Relaxed structures: amorphous Al82La10Y8 oxynitride with 7% N

A learned potential made each cell by melting and quenching, and DFT then relaxed it at 0 K.

A cell of the glass, with its volume free (Al33La4N4O54Y3), relaxed in r2SCAN+rVV10:
98
Lattice="10.4705 0 0 0 10.4705 0 0 0 10.4705" pbc="T T T"
Al 0.097 8.376 0.106
O 0.488 10.16 0.108
Al 6.407 1.086 0.177
Al 7.923 6.595 0.234
O 3.124 6.492 0.421
O 8.779 8.373 0.411
O 8.382 0.556 0.622
Al 4.846 5.948 0.691
N 6.058 9.75 0.69
O 3.282 10.356 0.942
O 0.913 3.001 1.259
O 3.576 2.813 1.404
Al 7.774 9.518 1.392
O 0.646 7.387 1.489
O 6.353 2.285 1.553
La 8.828 2.865 1.554
O 7.784 6.548 2.002
Al 2.341 6.921 2.035
Al 4.598 9.634 1.998
Al 2.198 3.519 2.339
La 1.595 0.528 2.386
Al 4.92 2.44 2.51
O 4.916 6.135 2.471
O 3.199 8.441 2.549
O 2.496 5.197 2.643
O 4.581 0.802 3.098
O 7.964 9.773 3.115
Al 0.069 7.68 3.176
O 9.706 1.511 3.316
O 5.639 8.852 3.266
O 0.104 9.395 3.347
O 9.056 4.216 3.368
Al 8.151 5.695 3.448
O 1.814 2.502 3.69
O 4.542 3.637 3.713
Al 3.879 5.35 3.81
Al 5.818 7.153 3.826
O 1.565 7.129 3.85
Al 9.345 10.44 4.041
O 9.343 6.868 4.144
O 6.648 5.606 4.393
Al 2.823 8.191 4.381
Al 6.841 9.516 4.549
O 2.789 10.01 4.637
O 4.194 7.098 4.745
Al 4.244 0.518 4.787
La 10.351 3.062 5.002
O 6.788 7.922 5.276
O 3.258 4.793 5.433
Al 4.394 3.404 5.531
O 8.208 10.387 5.478
O 0.246 0.377 5.666
O 6.158 3.34 5.712
O 5.544 10.25 5.659
O 3.693 1.806 5.795
Al 9.573 6.586 5.853
Al 1.786 10.173 6.108
Al 6.8 4.956 6.177
O 8.543 5.242 6.224
O 2.066 8.439 6.331
Al 9.325 0.487 6.733
Al 2.078 4.976 6.745
N 0.563 5.926 6.725
O 8.918 2.181 6.825
Y 5.191 8.062 6.776
O 9.633 8.124 6.804
O 1.49 3.305 6.917
O 5.538 5.933 7.058
La 6.547 1.803 7.329
Al 0.873 7.616 7.367
Al 2.784 2.243 7.478
O 4.254 3.368 7.497
O 2.301 0.515 7.562
O 7.077 4.177 7.968
O 3.008 5.684 8.148
Al 4.643 4.947 8.218
Al 8.546 8.381 8.207
Y 9.349 4.686 8.29
O 6.848 8.784 8.266
O 9.196 10.175 8.344
O 4.315 8.627 8.805
O 8.692 6.78 8.991
N 1.18 7.879 9.16
O 2.52 2.516 9.33
Y 2.686 9.867 9.446
Al 1.993 6.238 9.521
O 4.944 1.372 9.572
O 7.302 2.223 9.58
O 10.065 2.316 9.552
O 0.827 4.886 9.626
Al 6.789 3.913 9.676
Al 5.813 8.615 9.719
Al 9.62 0.639 9.82
Al 1.037 3.184 9.994
N 5.02 4.43 10.007
Al 4.068 2.774 10.16
O 6.115 6.977 10.388
O 8.111 4.756 10.467

A cell of the glass, with its volume free (Al33La4N4O54Y3), relaxed in r2SCAN+rVV10:
98
Lattice="10.5278 0 0 0 10.5278 0 0 0 10.5278" pbc="T T T"
Al 9.93 1.54 0.071
O 3.564 6.76 0.254
Al 4.185 0.877 0.351
N 5.615 2.17 0.364
Al 1.837 3.02 0.461
O 9.182 5.596 0.519
O 6.463 10.121 0.488
O 3.112 4.255 0.643
O 0.675 0.406 0.679
Al 8.693 7.26 0.893
Al 0.723 8.849 1.004
Al 4.778 3.611 1.22
O 5.815 5.015 1.222
Al 6.892 1.084 1.349
N 8.681 1.574 1.405
O 1.323 7.066 1.501
Al 2.973 6.691 1.935
O 3.639 0.628 2.046
N 9.678 8.31 2.001
Al 1.704 0.712 2.137
Y 9.505 3.844 2.077
O 7.35 7.177 2.07
O 1.986 9.402 2.117
O 1.688 2.617 2.2
O 4.2 7.831 2.555
Al 6.562 5.715 2.65
Al 3.603 9.498 2.685
O 4.352 3.301 2.909
Al 0.259 7.093 2.911
Al 9.381 0.937 3.028
O 6.389 1.054 3.085
Al 2.664 3.779 3.199
O 7.806 4.657 3.246
O 2.724 5.523 3.186
Al 8.18 8.282 3.337
O 0.515 0.479 3.42
O 10.3 5.468 3.423
O 8.572 10.079 3.845
O 9.334 2.468 3.922
O 5.698 6.117 4.114
O 6.507 8.708 4.132
Al 4.937 7.783 4.249
O 1.052 7.778 4.324
Al 6.883 10.407 4.3
O 4.018 9.44 4.377
Y 5.437 2.482 4.63
Al 8.799 5.384 4.611
O 8.724 7.209 4.692
O 2.012 3.632 4.799
Y 0.382 9.74 5.248
O 3.626 1.421 5.368
Al 9.96 2.76 5.513
La 1.63 5.946 5.482
O 6.442 0.748 5.739
O 9.914 4.523 5.819
O 4.253 7.12 5.816
Al 2.187 2.317 5.908
O 7.473 4.983 5.896
Al 5.747 5.646 5.873
Al 3.614 10.24 5.851
O 0.622 1.571 5.992
O 4.862 4.095 6.126
O 2.076 9.949 6.57
O 9.311 9.994 6.699
O 8.773 2.464 6.811
O 0.428 7.405 7.106
La 8.574 7.736 7.136
O 4.695 9.648 7.1
Al 8.341 4.154 7.239
O 6.17 6.68 7.304
Al 6.075 0.264 7.415
Al 4.771 7.848 7.432
O 2.523 2.889 7.506
Al 8.867 0.887 7.649
Al 4.181 3.394 7.635
O 7.026 9.323 7.938
O 5.045 1.842 7.99
O 3.125 7.563 8.325
O 9.092 5.316 8.373
O 7.335 1.058 8.546
O 7.024 3.787 8.513
Al 1.34 7.409 8.566
La 1.72 0.405 8.704
O 4.3 4.724 8.813
O 9.99 0.945 8.965
Al 6.317 2.326 9.152
O 1.317 5.721 9.279
O 5.408 7.989 9.341
La 6.562 5.767 9.57
Al 10.211 4.933 9.701
Al 6.807 9.066 9.677
Al 3.023 5.399 9.789
O 1.029 8.637 9.767
O 8.05 7.812 9.882
Al 3.779 8.242 9.872
O 3.638 9.93 10.086
O 2.84 1.837 10.219
N 0.119 3.315 10.491

A cell of the glass, with its volume free (Al33La4N4O54Y3), relaxed in r2SCAN+rVV10:
98
Lattice="10.542 0 0 0 10.542 0 0 0 10.542" pbc="T T T"
Al 5.667 5.727 0.02
O 1.781 5.749 0.119
O 4.415 6.893 0.151
O 0.259 3.933 0.535
O 9.706 6.41 0.52
Al 6.616 9.667 0.492
O 4.63 1.65 0.613
O 7.501 8.186 0.696
Al 6.328 1.92 0.952
Al 0.167 2.178 0.974
N 7.587 0.508 1.173
La 8.278 4.309 1.43
Al 1.703 4.472 1.426
O 1.799 2.447 1.71
Al 3.558 2.421 1.709
Al 1.083 9.591 1.693
O 5.268 9.554 1.711
O 3.47 4.239 1.793
O 6.089 5.524 1.757
O 9.368 2.437 2.121
O 2.691 10.264 2.068
O 10.528 0.328 2.187
Al 10.298 6.737 2.208
O 6.442 2.868 2.427
O 0.876 8.034 2.479
Al 8.812 0.742 2.607
O 0.718 5.277 2.735
Al 4.563 5.337 2.655
La 6.538 7.792 2.922
Al 4.278 10.299 3.012
O 4.145 6.922 3.214
O 4.132 1.67 3.311
N 9.032 6.823 3.554
O 8.391 9.505 3.671
Al 5.473 2.806 3.861
La 1.503 1.237 4.069
O 4.808 4.393 4.15
Al 0.008 4.683 4.291
Y 2.362 7.616 4.29
O 5.848 10.027 4.33
O 8.472 1.289 4.37
O 8.761 4.173 4.426
Al 9.623 8.436 4.418
O 3.438 9.612 4.45
O 6.526 6.317 4.729
O 0.496 9.522 4.683
O 1.031 3.375 4.808
Al 7.477 10.43 4.893
Al 8.186 5.85 4.979
O 6.353 2.426 5.348
Al 8.23 2.715 5.388
Al 5.06 5.665 5.48
O 0.32 5.936 5.507
O 3.319 6.063 5.729
Al 4.721 9.554 5.702
O 9.405 8.175 6.179
O 1.896 0.676 6.262
O 2 8.201 6.402
Al 1.071 9.651 6.378
O 4.809 8.012 6.468
O 7.532 10.044 6.599
Y 1.75 4.69 6.669
O 8.41 5.632 6.709
Al 5.223 2.069 6.776
O 4.986 0.293 6.869
O 5.638 4.856 6.945
O 8.856 2.693 7.013
N 3.675 2.95 7.141
Al 9.781 6.658 7.151
Al 3.335 7.374 7.212
Al 2.354 1.777 7.574
Al 8.87 9.29 7.629
O 1.064 2.961 7.834
O 10.54 9.974 7.753
Al 6.519 0.202 8.046
O 6.417 2 8.038
Al 4.39 4.343 8.093
O 3.261 5.703 8.218
O 0.514 5.978 8.201
Y 7.344 4.174 8.303
Al 9.995 2.776 8.397
O 8.94 7.748 8.56
O 2.964 8.101 8.825
O 8.138 10.438 8.908
O 2.261 0.714 8.96
O 9.379 4.262 9.137
Al 0.639 0.069 9.289
O 5.778 9.963 9.502
O 5.227 4.333 9.604
Al 2.995 6.61 9.744
Al 0.157 5.298 9.832
N 10.161 1.51 9.852
O 7.301 5.835 9.916
Al 8.41 1.12 10.147
Al 8.373 7.205 10.105
La 3.592 9.818 10.236
O 7.48 2.706 10.36
O 1.01 9.455 10.527

A cell of the glass, with its volume free (Al32La4N4O54Y4), relaxed in r2SCAN+rVV10:
98
Lattice="10.5829 0 0 0 10.5829 0 0 0 10.5829" pbc="T T T"
Al 5.673 9.339 0.242
Al 2.637 0.167 0.381
Al 4.434 6.283 0.55
O 2.19 8.964 0.557
Al 4.84 1.589 0.677
O 3.176 2.136 0.703
O 8.93 5.573 0.703
Al 2.351 3.687 0.774
O 7.364 10.013 0.968
Al 10.541 6.181 1.119
N 5.862 5.283 1.359
Al 8.885 8.903 1.439
O 0.53 1.556 1.466
O 10.418 7.88 1.471
Al 7.533 5.864 1.894
O 3.507 6.871 1.967
O 5.008 9.008 1.954
O 7.656 7.655 2.104
Al 3.192 8.712 2.099
O 2.813 0.129 2.193
O 5.634 1.285 2.223
Al 7.297 0.625 2.337
O 2.068 3.67 2.485
Al 10.184 0.874 2.838
Al 2.208 1.771 2.765
O 0.401 5.843 2.778
O 9.702 9.788 2.798
N 8.57 1.81 2.954
Al 6.261 8.427 3.023
La 10.275 3.782 3.339
O 8.084 5.098 3.367
La 4.087 5.162 3.537
O 7.14 9.878 3.578
Y 0.283 7.911 3.687
O 2.378 8.515 3.742
Al 4.908 1.159 3.907
O 0.825 1.583 3.952
O 3.512 2.218 3.961
O 5.703 7.293 4.253
Al 7.933 1.986 4.695
O 4.443 10.252 4.725
N 6.193 1.756 4.999
Al 7.558 5.031 5.018
Al 8.241 9.71 4.971
Al 3.186 9.185 5.116
O 9.558 8.597 5.213
O 8.861 0.705 5.49
O 5.918 4.657 5.529
O 2.944 5.473 5.453
O 8.442 3.544 5.558
O 0.354 4.149 5.628
Al 6.461 7.454 5.848
O 7.93 6.456 5.93
O 7.073 9.06 6.101
La 2.311 2.302 6.194
Al 5.85 2.965 6.267
Al 1.436 5.329 6.335
O 0.81 6.954 6.456
O 0.904 0.398 6.742
N 3.041 9.006 6.847
O 4.277 3.239 6.909
Al 9.685 3.801 6.871
Al 9.8 0.645 6.974
Y 9.363 7.696 7.21
La 5.344 10.482 7.168
O 5.518 7.255 7.286
Y 4.281 5.326 7.359
Al 2.011 7.753 7.548
O 3.367 0.876 7.644
O 6.687 2.131 7.615
O 9.883 2.285 7.711
O 1.852 4.37 7.78
O 9.04 9.932 7.865
Al 2.019 10.302 7.927
O 9.626 5.169 7.964
O 2.792 6.544 8.479
O 0.982 8.745 8.574
Al 6.197 7.255 8.924
O 7.958 6.984 9
Al 7.274 2.363 9.194
O 5.569 5.474 9.186
O 6.601 9.373 9.185
Al 1.792 5.304 9.348
Al 8.724 5.461 9.443
Al 8.259 10.043 9.454
O 1.582 0.515 9.572
O 7.774 3.994 9.64
O 8.402 1.209 9.814
Y 10.561 1.921 9.958
O 0.655 6.54 10.113
O 5.843 2.611 10.29
O 5.15 7.7 10.307
Al 0.652 8.436 10.335
O 0.912 3.925 10.358
Al 6.153 4.363 10.4
O 9.567 9.288 10.385
O 4.462 0.049 10.481
O 3.205 5.018 10.58

A cell of the glass, with its volume free (Al33La4N4O54Y3), relaxed in r2SCAN+rVV10:
98
Lattice="10.6258 0 0 0 10.6258 0 0 0 10.6258" pbc="T T T"
O 7.231 9.037 0.073
Al 9.93 0.675 0.309
O 4.837 4.507 0.341
O 9.853 7.707 0.346
Al 0.557 8.769 0.578
Al 5.516 9.208 0.593
O 5.364 7.466 0.891
O 8.437 1.244 0.96
Al 6.682 1.373 1.106
Al 2.044 6.481 1.534
La 7.651 7.083 1.512
O 10.526 10.139 1.48
O 10.365 2.881 1.595
O 5.773 10.614 1.673
O 0.638 5.549 1.946
O 1.661 8.223 1.86
Al 4.588 4.491 2.089
O 3.489 5.889 2.327
Al 8.77 2.252 2.466
O 6.934 2.467 2.472
O 3.692 3.032 2.485
Al 0.023 4.188 2.802
O 6.039 5.222 2.795
Al 2.321 9.374 3.037
Al 10.073 9.873 3.156
O 2.748 0.499 3.254
O 8.902 3.901 3.253
O 3.925 8.844 3.32
O 9.056 8.497 3.352
O 6.415 8.133 3.481
O 9.361 0.839 3.592
Al 7.23 4.344 3.778
La 5.183 0.048 3.897
Al 2.854 3.215 4.046
Y 4.591 6.93 4.048
O 0.925 9.722 4.132
N 1.047 3.661 4.232
Al 7.837 7.772 4.337
O 7.953 5.982 4.481
O 3.595 4.621 4.846
Al 1.975 0.522 4.899
N 6.409 3.598 5.198
O 2.577 7.349 5.221
Al 9.265 0.783 5.389
O 3.092 1.991 5.4
O 7.362 0.695 5.513
Al 0.197 2.873 5.634
Y 1.574 5.526 5.74
O 0.538 1.121 5.84
O 9.11 2.514 5.813
Al 4.998 4.413 5.94
O 5.678 9.36 5.908
O 2.989 10.109 5.965
Al 7.358 2.437 6.116
Al 8.507 6.128 6.146
O 10.194 6.694 6.126
O 7.964 7.956 6.098
O 5.178 6.17 6.216
Al 2.316 8.516 6.461
Al 7.331 9.736 6.457
O 9.208 9.995 6.456
Al 9.824 8.317 6.836
O 0.513 3.907 6.986
Al 4.438 9.785 7.035
Al 3.648 2.093 7.127
O 0.808 8.911 7.18
O 4.547 3.553 7.429
O 8.397 5.026 7.467
O 4.84 0.796 7.553
Al 4.235 6.631 7.63
O 2.654 5.741 7.691
O 7.179 2.332 7.846
N 3.604 8.377 7.842
Al 9.909 4.372 8.121
O 7.034 10.099 8.206
Y 0.73 0.269 8.253
O 2.509 1.586 8.358
O 9 7.991 8.441
Al 6.274 1.055 8.556
O 0.117 5.752 8.962
O 5.226 6.192 8.995
La 6.647 4.289 9.156
Al 1.879 5.506 9.265
Al 8.212 9.34 9.309
O 9.584 3.31 9.436
O 9.506 10.498 9.45
Al 9.436 6.72 9.612
Al 2.992 8.552 9.608
O 1.442 9.369 9.821
O 5.894 1.731 10.162
O 1.824 3.946 10.166
O 8.069 5.821 10.247
O 4.108 9.725 10.331
O 0.787 1.457 10.356
N 2.692 6.773 10.368
Al 0.276 3.172 10.547
La 3.224 1.947 10.586
Al 4.486 6.246 10.602

A cell of the glass, with its volume free (Al33La4N4O54Y3), relaxed in r2SCAN+rVV10:
98
Lattice="10.5933 0 0 0 10.5933 0 0 0 10.5933" pbc="T T T"
La 6.608 5.693 0.001
O 5.127 9.386 0.274
O 4.611 4.059 0.35
Al 3.47 5.432 0.433
O 8.984 5.55 0.387
Al 2.225 0.578 0.456
Al 7.47 2.096 0.463
O 8.708 9.877 0.516
O 9.252 2.017 0.61
Al 6.893 9.618 0.823
O 3.925 1.013 0.89
O 0.669 10.537 0.949
O 7.347 7.836 1.268
O 10.424 7.567 1.502
O 3.185 8.792 1.739
Al 9.853 5.947 1.86
Al 4.477 10.201 1.858
O 0.385 4.641 1.969
O 6.856 2.324 2.101
O 3.258 5.724 2.145
O 6.037 5.516 2.309
O 6.177 10.239 2.416
Y 4.99 3.469 2.592
Al 7.165 6.846 2.756
La 10.144 9.535 2.773
O 2.946 2.828 3.08
O 3.515 0.052 3.295
Al 6.916 0.988 3.298
O 8.758 6.172 3.254
Al 4.478 6.411 3.281
Y 1.85 4.686 3.495
Al 2.805 9.006 3.486
O 0.61 1.307 3.661
O 5.904 7.512 3.723
Al 2.382 1.364 3.82
N 8.392 0.301 4.13
O 4.277 4.956 4.286
O 1.36 9.464 4.37
O 6.01 1.99 4.496
N 3.484 7.665 4.518
O 0.792 6.669 4.551
Al 9.817 1.285 4.701
Al 9.628 6.726 4.744
O 8.878 8.273 4.843
O 9.072 2.829 5.153
Al 5.17 8.051 5.236
Al 7.838 9.593 5.366
O 2.789 1.037 5.499
Al 7.281 2.858 5.461
O 1.131 3.876 5.471
O 6.762 4.464 5.605
Al 2.026 7.369 5.676
Al 5.107 4.862 5.836
N 6.012 9.541 5.799
O 9.487 5.559 6.04
Al 1.578 10.425 6.028
Al 10.098 3.878 6.097
O 10.444 0.445 6.186
O 5.34 6.61 6.301
Y 4.831 1.25 6.433
O 4.023 3.602 6.496
Al 2.382 4.188 6.701
O 1.754 8.758 6.819
O 7.042 2.029 6.986
O 2.284 6 6.967
O 8.193 9.704 7.217
Al 6.406 9.449 7.612
Al 9.635 10.571 7.689
O 1.995 0.463 7.758
O 9.315 3.755 7.773
Al 9.186 5.544 7.759
Al 6.107 6.52 7.857
O 1.585 3.408 8.014
O 5.271 0.017 8.201
Al 8.015 2.558 8.347
O 7.798 6.25 8.39
O 5.311 5.076 8.486
Al 2.346 1.971 8.601
O 10.568 6.176 8.62
O 6.139 8.072 8.614
Al 1.803 9.429 8.553
Al 1.747 6.288 8.683
O 9.204 1.259 8.796
O 4.136 2.103 8.905
O 0.001 9.717 8.946
Al 5.193 3.498 9.308
O 2.195 7.847 9.357
N 7.006 3.251 9.704
O 2.965 10.046 9.844
Al 4.859 0.44 9.873
O 2.091 5.194 10.013
La 9.401 7.827 10.068
O 1.529 1.901 10.155
La 0.095 3.804 10.298
Al 9.881 0.521 10.455
O 6.599 0.642 10.507
O 4.399 6.816 10.574
Al 3.601 8.371 10.565
